Relaxed structures: Au3Nb on amorphous HfSiO4

The learned potential PET-MAD made the oxide and the electrode by melting and quenching. DFT then relaxed the atoms toward forces of 0.1 eV/Å.

A periodic stack of oxide and electrode (Au53Hf19Nb17O76Si19), relaxed in r2SCAN:
184
Lattice="10.5 0 0 0 10.5 0 0 0 27.4219" pbc="T T T"
Si 0.008 1.288 0.282
O 2.372 8.75 0.305
O 7.469 6.949 0.457
Hf 9.52 7.931 0.654
O 5.395 8.773 0.789
O 10.377 6.192 0.897
O 6.079 4.495 1.265
O 4.127 6.296 1.317
Hf 6.044 0.391 1.422
Si 6.694 8.027 1.408
O 7.744 9.3 1.456
O 3.866 0.472 1.619
O 3.467 3.724 1.781
O 0.11 1.133 1.871
O 8.866 4.261 1.94
Si 4.582 4.888 1.916
O 10.484 9.107 1.941
Hf 1.936 9.968 1.88
Si 9.849 5.498 2.263
O 7.824 1.275 2.379
O 5.584 2.067 2.554
Hf 7.282 3.275 2.584
O 8.984 6.844 2.763
Hf 3.651 2.056 2.855
O 6.508 7.507 2.925
O 2.7 8.591 3.023
Hf 9.202 10.486 3.063
O 0.467 5.177 3.349
O 2.063 0.728 3.547
O 4.887 4.991 3.505
Si 7.896 7.49 3.825
O 8.374 8.975 4.126
O 7.335 3.918 4.388
Si 2.867 8.177 4.579
O 9.671 0.857 4.716
O 3.94 1.672 4.809
O 4.15 7.197 4.819
Si 4.363 5.59 4.933
O 7.74 6.473 5.046
Si 2.725 0.64 5.088
O 1.55 7.37 5.053
Hf 1.108 5.469 5.188
O 2.969 4.861 5.302
O 3.096 9.586 5.388
O 10.297 3.575 5.609
Si 7.149 5.04 5.551
O 5.591 5.23 5.929
O 1.667 1.186 6.162
Hf 10.3 1.614 6.384
O 8.043 4.589 6.815
Si 9.644 4.375 6.919
O 10.492 5.733 6.851
Au 5.503 0.211 7.978
Au 8.226 0.37 7.97
O 9.953 3.164 7.956
Au 4.069 2.569 8.25
Au 5.702 7.973 8.239
Au 8.53 8.075 8.291
Au 3.003 9.619 8.345
Au 0.757 7.857 8.668
Au 3.279 6.908 8.783
Au 0.212 0.114 8.925
Au 6.696 2.476 9.04
Au 5.245 4.994 8.997
Au 2.266 4.366 9.38
Nb 10.449 2.777 9.888
Au 2.314 1.429 10.125
Au 7.199 6.546 10.115
Au 10.352 5.663 10.217
Au 6.993 9.31 10.461
Au 4.596 0.03 10.614
Au 8.162 4.068 10.668
Au 9.631 8.795 10.828
Nb 8.503 1.25 10.883
Nb 2.071 9.208 11.022
Au 4.273 3.284 11.066
Au 2.258 6.437 11.4
Nb 0.588 0.449 12.104
Au 1.673 3.147 12.203
Au 5.657 5.589 12.219
Au 4.402 8.237 12.235
Au 6.588 2.662 12.426
Au 8.617 6.113 12.54
Nb 9.476 2.607 12.896
Nb 6.241 10.492 12.874
Nb 3.761 0.948 13.132
Nb 0.199 7.869 13.18
Au 8.842 9.913 13.312
Au 0.546 5.198 13.509
Au 6.752 7.825 13.654
Au 4.27 3.566 13.836
Au 2.873 6.791 14.077
Au 2.067 9.515 14.16
Au 7.573 4.219 14.491
Au 1.294 1.724 14.627
Nb 4.689 9.409 14.94
Nb 6.192 1.684 15.017
Au 5.28 5.856 15.06
Nb 8.92 7.13 15.284
Au 9.053 1.657 15.441
Nb 2.358 4.307 15.628
Nb 7.285 9.793 15.635
Nb 10.273 9.497 15.704
Au 10.036 4.262 15.866
Nb 0.928 7.02 16.027
Nb 3.682 1.953 16.257
Au 3.51 7.423 16.876
Au 2.458 9.992 16.918
Au 7.295 5.074 17.089
Au 6.249 7.658 17.084
Nb 1.345 2.524 17.296
Au 4.35 4.812 17.493
Au 5.304 10.45 17.54
Au 6.032 2.735 17.763
Au 7.97 0.858 18
Au 8.688 8.711 17.973
Au 9.578 6.147 18.104
Au 1.698 5.279 18.198
Au 0.158 0.239 18.299
Au 9.174 3.302 18.432
Au 1.103 8.053 18.577
Au 3.461 1.784 18.98
Au 1.04 3.036 19.865
O 6.349 5.788 19.911
O 7.332 8.548 20.304
Si 7.034 6.995 20.696
O 4.838 10.142 20.652
O 3.031 5.573 21.199
O 5.69 3.375 21.288
Hf 4.977 5.295 21.422
O 8.39 6.466 21.462
O 2.293 9.633 21.535
O 8.441 2.876 21.68
Si 3.662 10.454 21.675
O 0.472 6.207 21.829
O 5.795 7.257 21.789
O 9.991 8.655 21.794
Hf 6.353 9.431 21.807
O 7.027 0.862 22.007
Si 6.85 2.544 21.972
O 3.356 1.489 22.106
Si 9.684 7.108 22.136
O 1.388 3.742 22.191
Si 1.778 5.315 22.17
O 0.318 1.076 22.602
Hf 0.838 9.608 22.828
O 4.466 9.755 23.048
Hf 9.016 1.768 23.186
Hf 1.993 2.246 23.331
O 4.845 5.178 23.369
O 7.36 8.678 23.457
O 6.946 2.786 23.611
O 2.106 5.683 23.737
O 9.506 7.163 23.822
O 1.51 8.311 24.207
O 2.427 0.312 24.353
O 10.004 2.861 24.496
Si 8.061 7.72 24.522
Si 4.015 10.296 24.528
O 2.857 3.265 24.724
O 10.354 10.204 24.799
O 8.034 0.829 24.863
O 4.965 0.985 24.938
Hf 3.836 4.984 24.976
O 7.521 6.366 25.154
Hf 0.874 6.553 25.152
Hf 6.395 2.21 25.468
Si 8.971 10.265 25.636
O 3.768 9.153 25.654
O 10.229 5.089 25.775
O 8.343 8.758 25.823
Si 9.633 3.619 25.897
O 5.398 3.89 25.92
Hf 1.649 9.514 25.944
O 5.111 6.379 26.136
O 8.008 3.662 26.184
O 2.571 6.333 26.167
O 0.245 8.058 26.474
Hf 6.734 5.332 26.639
O 9.328 0.271 27.137
O 10.307 2.763 27.11
O 1.401 0.59 27.218
O 6.44 1.273 27.271
Hf 3.906 7.538 27.252

A periodic stack of oxide and electrode (Au53Hf19Nb17O76Si19), relaxed in r2SCAN:
184
Lattice="10.5 0 0 0 10.5 0 0 0 27.3659" pbc="T T T"
Hf 9.097 5.146 0.015
O 1.765 0.354 0.299
O 4.365 1.305 0.265
O 7.987 1.467 0.294
O 0.566 4.86 0.29
O 3.018 5.759 0.449
O 0.932 7.985 0.393
O 6.725 9.244 0.847
Hf 4.932 9.91 0.816
O 2.567 3.094 0.877
Si 1.975 4.657 1
Hf 0.381 9.812 1.148
O 9.005 3.561 1.523
Hf 7.815 7.775 1.514
Si 8.776 1.981 1.601
O 5.104 4.312 1.634
O 10.14 1.168 1.942
Hf 4.313 2.591 1.912
O 8.805 5.966 1.997
O 6.183 6.764 2.045
O 3.809 9.113 2.248
O 5.561 0.956 2.442
O 1.909 4.822 2.6
O 9.254 8.901 2.577
Si 5.642 5.419 2.735
O 7.95 1.814 2.994
O 1.54 10.297 3.013
O 6.806 4.579 3.475
Hf 8.769 4.606 3.472
Si 2.878 9.427 3.479
Si 6.723 0.89 3.577
O 3.823 2.652 3.821
O 4.453 5.8 3.789
O 7.188 9.852 3.82
Hf 0.423 1.229 3.995
O 0.228 3.299 3.983
Si 1.187 4.675 4.01
Si 8.715 9.318 4.091
O 0.049 5.809 4.186
O 2.275 8.152 4.271
O 3.684 10.344 4.551
O 9.551 0.067 4.672
O 6.369 1.62 4.96
O 2.34 4.755 5.131
O 8.702 8.037 5.051
Si 3.818 5.49 5.245
O 8.54 5.02 5.408
Hf 4.784 2.584 5.504
O 1.556 0.998 5.55
Si 2.909 0.217 5.944
Si 2.316 7.85 5.884
O 4.782 4.475 6.041
Hf 9.599 6.539 5.97
O 3.576 6.845 6.101
O 0.929 7.267 6.376
O 2.66 9.27 6.644
O 3.873 1.276 6.675
Au 0.027 4.332 8.297
Au 6.016 6.063 8.44
Au 7.792 3.873 8.504
Au 10.304 1.503 8.577
Au 7.327 8.829 8.564
Au 10.105 9.184 8.605
Au 7.549 1.101 8.681
Au 8.963 6.529 8.789
Au 5.008 3.51 8.939
Au 4.817 0.676 8.982
Au 2.35 2.702 8.953
Au 4.609 8.437 9.041
Au 2.122 10.436 9.023
Au 1.633 4.766 10.617
Au 9.689 3.282 10.741
Au 3.772 6.408 10.731
Au 0.991 7.435 10.705
Nb 6.523 7.216 10.861
Nb 8.859 8.479 11.021
Au 6.606 4.473 11.052
Nb 6.038 9.736 11.2
Au 0.529 10.217 11.233
Au 8.493 0.811 11.315
Au 5.86 1.909 11.281
Au 3.223 9.348 11.343
Au 3.119 2.53 11.755
Nb 8.927 5.891 11.854
Au 0.522 1.964 13.004
Au 4.891 7.909 13.077
Nb 8.473 3.327 13.235
Au 0.638 4.778 13.165
Au 3.45 5.289 13.239
Nb 4.414 0.445 13.362
Au 0.117 7.627 13.392
Nb 5.31 3.265 13.561
Nb 6.619 5.577 13.603
Nb 7.656 8.022 13.587
Au 1.848 9.859 13.667
Nb 9.587 10.189 13.689
Au 7.093 0.922 13.767
Nb 2.845 2.535 14.546
Nb 9.13 5.775 14.95
Nb 10.22 3.327 15.415
Au 5.989 9.426 15.413
Au 3.75 7.337 15.548
Au 1.579 5.597 15.645
Au 7.235 3.721 15.744
Nb 0.71 0.884 15.898
Au 5.244 1.714 15.931
Nb 4.395 4.511 15.892
Nb 1.078 8.328 15.914
Au 3.337 10.163 15.878
Nb 8.608 0.87 16.02
Au 8.857 8.603 15.995
Au 6.506 6.731 16.053
Au 2.001 3.289 17.161
Au 9.028 4.688 17.694
Au 10.071 2.026 18.167
Au 7.134 2.208 18.204
Au 0.487 6.717 18.159
Au 0.072 9.581 18.192
Au 6.14 5.044 18.321
Au 3.332 5.754 18.252
Au 2.733 8.526 18.307
Au 7.66 9.991 18.32
Au 4.979 0.03 18.35
Au 2.345 0.844 18.358
Au 8.197 7.244 18.363
Au 4.404 2.915 18.453
Au 5.442 7.798 18.508
O 9.898 1.896 20.544
O 0.128 9.757 20.667
O 9.427 4.564 20.889
O 4.019 3.643 21.156
O 6.897 5.476 21.225
O 9.019 7.179 21.19
Si 10.03 0.542 21.433
Si 10.142 3.248 21.497
O 1.278 3.394 21.474
Si 8.45 5.705 21.582
O 8.639 10.28 21.941
Si 2.784 3.049 22.014
Hf 5.137 5.059 22.057
Hf 10.182 8.425 22.181
O 2.937 1.461 22.276
O 3.902 6.526 22.335
O 1.705 8.906 22.573
O 0.403 0.742 22.817
O 9.342 2.71 22.8
O 0.563 6.676 23.049
O 8.685 5.588 23.198
O 3.038 3.868 23.424
O 6.148 0.826 23.509
Hf 2.538 7.325 23.488
Hf 2.367 0.104 23.554
Hf 7.726 10.102 23.665
O 5.836 4.743 23.833
O 6.528 8.527 23.802
O 0.408 4.231 23.888
Si 10.129 5.608 23.933
O 9.37 8.764 24.056
O 3.841 8.918 24.076
Hf 10.399 2.338 24.476
Si 5.28 8.589 24.836
O 3.862 1.158 24.923
O 8.617 0.943 24.982
Si 5.474 1 24.953
Si 2.72 4.254 24.97
O 2.577 5.888 25.038
O 1.326 0.875 25.064
O 1.473 8.174 25.217
O 9.919 6.092 25.461
O 1.633 3.242 25.65
O 5.164 7.126 25.559
O 6.386 2.12 25.749
Hf 5.618 5.152 25.7
O 5.723 10.002 25.693
O 4.042 3.908 25.875
Hf 10.05 8.183 25.939
O 9.128 3.128 25.963
Si 7.979 1.961 26.115
Hf 2.63 1.683 26.58
O 7.21 4.821 26.719
Hf 2.562 7.387 26.785
O 3.806 8.823 26.979
O 9.646 9.771 27.016
O 8.635 7.221 27.171

A periodic stack of oxide and electrode (Au53Hf19Nb17O76Si19), relaxed in r2SCAN:
184
Lattice="10.5 0 0 0 10.5 0 0 0 26.958" pbc="T T T"
O 5.519 9.557 0.084
Hf 1.09 2.378 0.313
O 3.369 5.447 0.419
O 9.705 1.952 0.585
Hf 10.164 6.133 0.617
O 1.138 7.513 0.762
Si 2.019 8.868 0.805
O 8.035 9.662 0.959
O 5.518 7.124 1.261
Si 5.055 8.677 1.375
O 8.789 7.032 1.56
O 3.448 8.65 1.602
O 1.185 10.064 1.58
O 2.096 2.414 2.038
O 7.53 2.71 1.979
O 0.168 4.763 2.034
Hf 4.398 5.707 1.985
O 4.619 3.486 2.243
O 5.937 9.198 2.632
Si 6.224 3.355 2.698
Hf 8.107 8.546 2.662
O 4.301 1.019 2.848
Si 3.446 2.367 2.842
O 6.41 4.984 2.89
Si 0.542 10.105 3.106
O 9.92 8.97 3.301
O 10.322 1.029 3.398
O 3.23 6.195 3.451
Si 10.434 4.897 3.611
Hf 8.56 1.763 3.792
O 7.631 0.065 3.872
O 8.835 4.791 3.921
Hf 5.563 0.146 4.088
O 6.3 2.507 4.061
O 7.473 7.143 4.059
O 1.792 9.877 4.11
Si 7.407 5.569 4.175
O 0.643 6.247 4.173
O 3.163 2.852 4.379
O 0.578 3.643 4.462
Si 2.19 6.353 4.69
O 4.346 9.276 4.742
Si 2.81 9.271 5.21
Si 1.975 3.534 5.298
O 6.744 4.839 5.452
O 2.381 7.724 5.504
O 8.329 2.283 5.657
O 2.423 5.058 5.659
O 5.319 1.214 5.899
Hf 6.558 2.988 6.191
Au 9.704 8.512 6.469
O 2.771 10.248 6.501
O 1.947 2.556 6.582
Hf 3.621 1.459 6.941
O 4.589 3.458 7.119
Au 9.952 4.102 7.693
Au 8.211 10.288 7.841
Au 0.41 10.421 8.235
Au 3.48 7.615 8.402
Au 5.952 6.408 8.45
Au 0.705 7.583 8.535
Au 5.825 9.119 8.473
Au 1.98 5.062 8.743
Au 7.408 4.114 8.828
Au 8.451 7.536 8.803
Au 6.254 1.432 8.856
Nb 4.726 3.888 8.953
Nb 1.124 2.448 9.2
Au 8.877 1.982 9.584
Au 3.659 1.512 9.656
Nb 9.853 5.281 10.125
Au 2.405 9.504 10.076
Au 4.176 6.103 10.655
Au 7.737 9.944 10.674
Au 0.029 0.123 11.002
Au 1.499 6.824 11.079
Nb 2.302 3.744 11.198
Nb 6.791 7.201 11.191
Au 4.973 9.864 11.216
Au 9.439 7.75 11.556
Au 7.753 4.49 11.689
Nb 10.346 2.8 11.791
Au 5.028 2.491 11.862
Nb 2.464 1.198 12.14
Au 7.698 1.686 12.541
Nb 10.29 5.241 12.795
Au 2.138 8.985 12.799
Au 5.388 5.145 12.921
Au 4.691 7.788 13.107
Nb 7 9.462 13.281
Au 2.545 5.91 13.432
Nb 7.702 6.901 13.613
Au 9.718 10.212 13.576
Au 4.447 0.151 14.017
Au 1.872 3.3 13.96
Au 0.12 7.621 14.266
Nb 9.808 2.34 14.468
Nb 7.302 3.841 14.478
Au 4.549 2.995 14.61
Au 1.73 0.556 14.757
Nb 6.836 1.315 15.336
Au 9.591 5.09 15.467
Nb 4.328 6.044 15.531
Nb 3.056 8.352 15.452
Au 8.467 8.896 15.642
Au 5.703 8.739 15.693
Au 6.992 6.095 16.238
Au 1.518 6.244 16.365
Au 1.066 3.541 16.698
Nb 8.769 2.603 16.846
Au 0.587 8.922 16.83
Nb 6.128 3.387 16.938
Au 3.541 2.096 17.139
Au 0.66 1.031 17.382
Au 9.491 6.879 17.612
Au 5.752 0.335 17.716
Au 3.069 10.026 17.668
Au 8.604 0.067 17.83
Au 3.452 4.694 17.755
Au 3.785 7.458 17.991
Au 7.047 8.22 18.153
Au 8.28 4.692 18.596
Au 5.766 5.783 18.789
Au 7.284 2.194 19.193
O 1.259 5.19 20.164
O 0.536 8.157 20.2
Si 0.613 6.59 20.658
O 6.058 9.844 20.741
O 3.34 0.205 20.787
O 8.734 9.472 20.806
O 9.566 6.212 20.917
O 0.679 0.048 21.189
O 1.925 2.458 21.213
O 6.205 4.638 21.322
Si 10.291 9.189 21.262
Si 4.549 9.801 21.421
Si 2.033 0.88 21.505
O 4.13 8.253 21.482
Si 7.316 9.06 21.461
Hf 7.893 5.537 21.668
O 7.089 7.46 21.696
Hf 1.552 4.283 21.992
O 1.558 6.7 22.049
O 3.396 4.965 22.151
O 8.721 3.857 22.511
O 10.155 8.516 22.737
O 8.148 1.151 22.812
Hf 5.09 4.214 22.882
O 4.738 10.452 22.903
Hf 3.552 7.06 22.955
O 7.133 9.409 23.072
O 2.231 0.788 23.196
O 0.057 2.199 23.169
Si 8.949 2.429 23.228
O 5.967 2.511 23.208
O 0.267 5.197 23.457
O 5.299 6.109 23.529
O 2.243 8.621 23.622
O 7.899 6.017 23.741
Hf 6.422 0.761 23.838
O 2.173 3.35 23.937
Hf 0.699 7.266 23.907
Hf 6.611 7.653 23.989
Si 1.395 1.939 24.055
O 4.708 8.351 24.375
O 2.465 6.291 24.579
Hf 3.409 9.877 24.647
Hf 9.23 4.918 24.721
O 8.658 2.867 24.808
O 4.564 3.916 24.961
O 4.628 1.099 25.159
O 1.187 1.351 25.511
O 10.069 6.635 25.504
O 7.353 8.392 25.627
O 7.331 0.569 25.739
Hf 2.724 4.665 25.695
Si 4.647 2.551 25.926
O 2.467 9.412 26.304
O 0.873 4.186 26.384
O 3.198 2.742 26.632
Si 7.128 9.675 26.609
O 8.657 4.612 26.683
O 5.991 2.746 26.784
Hf 8.047 2.666 26.82

A periodic stack of oxide and electrode (Au53Hf19Nb17O76Si19), relaxed in r2SCAN:
184
Lattice="10.5 0 0 0 10.5 0 0 0 26.9393" pbc="T T T"
O 9.121 1.94 0.048
Hf 3.482 5.109 0.045
O 3.587 3.209 0.132
O 9.32 6.259 0.316
Si 0.101 1.47 0.436
O 6.391 2.272 0.53
O 3.211 10.027 0.49
Hf 4.611 1.422 0.622
O 0.026 10.344 0.644
Si 7.907 2.494 0.967
O 1.439 4.664 0.977
Hf 0.527 6.408 1.142
O 8.182 4.031 1.218
O 6.746 7.374 1.24
O 9.477 8.313 1.669
O 1.475 8.433 1.792
O 5.722 0.126 1.897
O 0.535 2.073 1.901
Si 3.01 9.159 1.853
Hf 8.088 5.801 2.023
Si 0.107 9.401 1.969
O 3.615 5.147 2.121
O 4.119 8.037 2.054
O 3.537 1.84 2.24
Hf 2.388 3.331 2.266
O 8.103 1.546 2.402
O 9.985 5.758 2.839
Si 6.69 0.8 2.98
O 2.884 10.118 3.123
Hf 5.67 8.051 3.307
O 0.025 10.198 3.342
O 7.205 4.778 3.509
O 7.662 7.33 3.636
Si 3.598 5.484 3.74
Hf 10.114 1.83 3.806
O 7.196 9.977 3.837
O 1.076 3.426 3.885
O 6.068 1.867 3.99
O 2.078 6.06 4.053
O 4.843 6.429 4.106
O 3.513 3.916 4.254
O 9.226 3.506 4.633
O 4.817 9.215 4.621
Si 3.463 10.083 4.646
Hf 0.342 5.294 4.656
Si 7.855 4.375 4.897
O 10.144 7.787 4.906
Si 8.563 7.396 4.979
O 0.977 1.231 5.129
O 9.088 0.42 5.284
O 3.73 1.084 5.252
O 2.272 9.308 5.424
Si 7.661 10.142 5.427
O 8.676 5.797 5.464
Hf 2.356 2.708 5.629
Hf 0.387 9.706 5.574
Hf 5.614 2.112 5.901
O 6.861 3.684 5.931
O 7.843 8.562 5.885
O 6.632 0.457 6.331
O 1.122 4.314 6.251
O 4.047 3.138 6.777
Au 0.689 7.052 8.049
Au 9.443 9.281 8.025
Au 1.42 1.553 8.088
Nb 1.061 4.298 8.223
Au 1.956 9.441 8.178
Au 3.281 6.106 8.411
Au 6.031 5.966 8.558
Au 4.627 8.479 8.636
Nb 3.507 3.335 8.676
Au 9.396 2.697 8.775
Au 6.684 3.265 8.778
Au 8.976 5.574 8.776
Au 4.059 0.635 8.935
Au 7.62 0.547 9.285
Au 7.381 8.127 9.624
Nb 0 0.002 10.201
Nb 9.973 7.837 10.543
Au 1.094 2.649 10.598
Au 2.344 8.042 10.6
Au 4.943 4.678 10.837
Au 2.058 5.225 10.845
Nb 5.478 2.018 10.916
Au 5.571 9.921 11.101
Au 7.724 5.24 11.198
Au 5.148 7.312 11.2
Au 2.683 0.387 11.441
Au 8.149 2.407 11.446
Nb 8.453 9.908 11.738
Au 3.218 2.983 12.34
Au 10.12 4.386 12.262
Nb 0.694 9.271 12.671
Au 10.407 1.391 12.81
Au 8.878 7.232 12.984
Au 1.108 6.607 13.075
Nb 3.558 8.674 13.091
Nb 5.841 3.322 13.319
Nb 3.715 5.792 13.253
Nb 6.3 6.158 13.365
Nb 4.823 0.842 13.502
Nb 6.582 8.885 13.488
Nb 7.66 1.201 13.853
Au 1.294 3.338 14.317
Au 8.279 4.301 14.389
Au 2.126 0.482 14.549
Au 9.296 9.575 14.759
Nb 1.902 8.352 15.246
Au 3.801 2.633 15.326
Au 10.06 6.252 15.427
Nb 4.527 7.785 15.391
Au 9.679 2.025 15.517
Au 5.25 5.01 15.627
Au 2.317 5.583 15.592
Au 7.45 7.262 15.61
Nb 6.72 2.536 15.828
Au 6.301 10.217 15.841
Au 1.455 2.294 17.428
Au 0.138 8.02 17.568
Au 2.17 10.073 17.614
Au 9.892 0.274 17.697
Au 0.647 4.992 17.796
Au 4.286 1.608 17.902
Au 8.414 5.941 17.937
Au 2.871 7.274 17.887
Au 7.849 8.8 17.88
Au 8.992 3.2 17.959
Au 3.445 4.373 17.954
Au 5.643 6.696 17.982
Au 4.857 9.361 18.012
Au 7.105 1.087 18.161
Au 6.253 3.941 18.202
O 10.436 7.67 20.143
O 6.743 0.735 20.69
O 4.806 2.579 20.721
O 8.242 9.114 20.673
Si 9.688 8.714 21.171
Si 6.154 2.068 21.432
O 0.429 5.205 21.4
Si 0.559 6.769 21.407
O 1.717 2.638 21.477
O 5.754 8.871 21.488
Si 7.048 9.859 21.488
O 7.319 3.143 21.718
O 0.115 9.874 21.766
O 1.865 7.572 21.864
O 3.112 0.092 21.969
Hf 3.441 2.045 22.119
O 9.753 7.479 22.365
O 3.191 4.516 22.54
Hf 1.8 9.425 22.698
Hf 1.181 3.949 22.804
O 4.533 6.82 22.787
O 5.551 1.647 22.93
Si 5.616 8.016 22.873
O 7.544 10.166 22.986
O 7.061 7.354 23.124
Si 4.219 5.362 23.421
Hf 7.239 3.628 23.632
O 0.252 2.48 23.913
O 5.542 4.595 23.866
O 8.664 4.91 23.957
O 5.126 9.132 23.991
O 2.735 2.506 24.06
O 0.88 5.813 24.092
Hf 8.688 6.834 24.055
O 2.381 8.153 24.41
O 1.813 0.091 24.471
Hf 6.576 0.424 24.573
Si 1.453 1.7 24.668
O 7.446 2.135 24.818
O 3.384 5.695 24.861
Si 1.977 6.643 24.877
O 9.683 8.12 25.25
Hf 3.711 9.395 25.482
O 4.752 0.611 25.645
O 7.255 7.119 25.741
O 7.469 9.943 26.081
O 1.216 1.83 26.29
O 4.733 7.945 26.352
O 1.906 6.713 26.516
Si 5.965 6.988 26.741
Hf 8.517 8.453 26.728
O 5.419 5.497 26.917

A periodic stack of oxide and electrode (Au53Hf19Nb17O76Si19), relaxed in r2SCAN:
184
Lattice="10.5 0 0 0 10.5 0 0 0 27.9824" pbc="T T T"
O 0.922 10.066 0.068
O 9.761 3.124 0.217
Hf 7.867 6.311 0.182
O 4.017 8.579 0.4
O 6.533 4.92 0.559
Si 5.232 4.027 0.857
O 3.836 4.961 0.968
O 8.922 0.281 1.169
Hf 0.448 6.907 1.438
O 2.564 6.9 1.643
O 7.086 7.573 1.713
Si 1.187 10.125 1.675
Hf 9.451 2.149 1.825
O 9.237 5.976 1.923
Hf 7.328 9.57 1.873
Si 4.117 9.172 1.987
O 5.47 10.104 2.013
O 2.716 9.977 2.126
O 1.262 4.85 2.205
Si 2.806 5.389 2.229
O 0.279 8.868 2.209
O 0.652 1.029 2.343
O 5.322 3.291 2.273
O 7.656 2.238 2.572
O 4.293 8.152 3.204
Si 6.574 3.191 3.322
O 8.34 8.87 3.535
O 10.134 3.062 3.587
O 7.153 4.693 3.564
O 3.521 5.099 3.614
Hf 7.474 6.654 3.61
O 0.81 6.917 3.554
Hf 10.496 5.093 3.925
Hf 0.965 1.668 4.33
O 2.778 2.127 4.274
Hf 10.146 8.394 4.279
O 1.018 10.05 4.52
O 6.067 2.443 4.649
O 9.154 6.484 4.685
O 6.275 7.263 4.97
O 1.417 4.697 5.188
Si 3.026 5.092 5.212
Hf 4.528 8.067 5.217
O 4.084 10.254 5.186
Hf 4.328 2.089 5.484
O 3.291 6.605 5.684
O 3.87 3.959 5.978
O 0.388 1.203 6.205
O 10.239 8.909 6.241
Si 0.808 10.125 6.206
Si 3.765 10.165 6.82
O 2.154 9.874 7.04
O 4.559 8.812 7.15
O 4.161 1.17 7.262
Au 9.291 1.057 8.489
Au 9.332 3.884 8.499
Au 7.763 6.395 8.633
Au 9.194 8.764 8.653
Au 6.57 3.82 8.802
Au 6.671 1.151 9.633
Au 10.386 6.298 9.554
Au 6.583 8.875 9.61
Au 3.899 3.71 9.672
Au 2.597 6.194 9.942
Au 1.194 8.744 10.027
Au 1.199 1.02 10.137
Au 1.154 3.721 10.131
Au 3.925 8.661 10.05
Au 3.98 1.003 10.243
Au 5.492 6.192 10.296
Nb 8.993 2.399 10.855
Nb 8.04 4.912 10.996
Au 9.169 10.028 11.049
Nb 6.107 3.287 11.502
Au 7.727 7.551 11.764
Au 3.885 5.081 12.259
Au 10.445 4.907 12.424
Nb 10.421 7.647 12.431
Au 5.048 9.682 12.38
Au 7.252 0.83 12.53
Au 2.84 7.76 12.604
Au 0.665 2.29 12.69
Au 1.161 10.072 12.728
Au 3.343 1.234 13.189
Nb 8.369 3.27 13.346
Au 6.342 5.291 13.565
Nb 9.035 9.385 13.743
Au 5.676 2.526 14.131
Au 6.4 8.091 14.156
Nb 8.834 6.462 14.316
Au 2.832 3.656 14.386
Au 1.379 6.217 14.459
Au 4.155 6.563 14.884
Au 3.43 9.416 14.952
Nb 1.097 1.003 15.11
Au 8.816 1.297 15.206
Nb 0.169 3.735 15.206
Au 6.125 0.039 15.331
Nb 0.484 8.725 15.408
Au 8.048 3.91 16.05
Nb 4.973 4.186 16.183
Nb 3.892 1.696 16.271
Nb 6.674 6.247 16.298
Au 8.309 8.606 16.327
Nb 10.131 6.101 16.736
Nb 2.533 7.5 16.92
Nb 2.118 4.857 16.971
Nb 6.317 1.972 17.245
Au 5.477 8.54 17.25
Au 2.15 10.147 17.389
Au 9.95 0.24 17.468
Au 1.389 2.305 17.501
Au 4.548 6.09 18.281
Au 6.863 4.438 18.531
Au 0.235 8.232 18.46
Au 7.424 10.242 18.497
Au 8.302 6.781 18.649
Au 4.51 0.292 18.719
Au 3.901 3.281 18.653
Au 10.418 4.258 18.862
Au 8.761 2.177 19.034
Au 1.846 6.08 19.41
Au 3.223 8.479 19.392
Au 6.163 2.122 19.988
O 9.72 9.674 20.726
O 5.055 6.113 20.813
O 7.689 7.722 20.981
O 1.606 1.472 21.308
Hf 10.267 0.902 21.603
Si 9.01 8.487 21.554
O 3.447 3.371 21.715
Hf 3.506 5.32 21.714
O 7.583 4.629 21.911
O 10.093 7.345 21.88
Hf 6.62 6.317 21.971
O 9.138 2.415 22.131
Si 2.752 2.029 22.303
O 1.878 6.237 22.261
O 10.162 4.789 22.544
O 3.896 0.929 22.645
Si 8.822 3.897 22.638
Si 0.353 6.242 22.756
O 8.545 9.249 22.926
O 4.846 5.926 23.298
O 5.943 9.328 23.297
O 0.133 0.262 23.419
O 2.039 2.37 23.742
O 7.276 7.085 23.725
Si 7.33 8.68 23.809
Hf 5.122 0.441 24.045
O 6.54 1.765 24.008
O 8.317 3.773 24.231
O 3.034 4.626 24.324
O 0.312 6.594 24.33
Si 4.52 5.207 24.729
Si 6.932 3.069 24.87
Si 2.038 3.471 24.911
O 5.662 4.07 24.91
Si 0.39 0.028 24.965
O 0.534 3.874 25.246
O 1.96 0.035 25.325
O 7.569 9.212 25.352
O 10.321 9.076 25.601
O 4.346 1.205 25.746
O 9.965 0.965 25.999
O 5.042 9.325 26.004
O 4.295 5.995 26.115
Hf 0.256 7.13 26.161
O 7.556 2.79 26.323
Hf 9.41 3.586 26.327
O 2.665 3.092 26.361
O 2.225 8.045 26.424
Si 6.498 8.832 26.539
O 9.149 5.559 26.712
Hf 3.16 9.915 26.75
O 6.655 7.295 26.95
Si 3.807 2.135 26.964
Hf 9.43 9.971 27.31
O 4.964 3.016 27.631
O 1.266 6.117 27.63
Hf 3.24 6.789 27.591
O 7.281 9.658 27.739
O 3.223 1.007 27.947
O 9.615 7.881 27.861
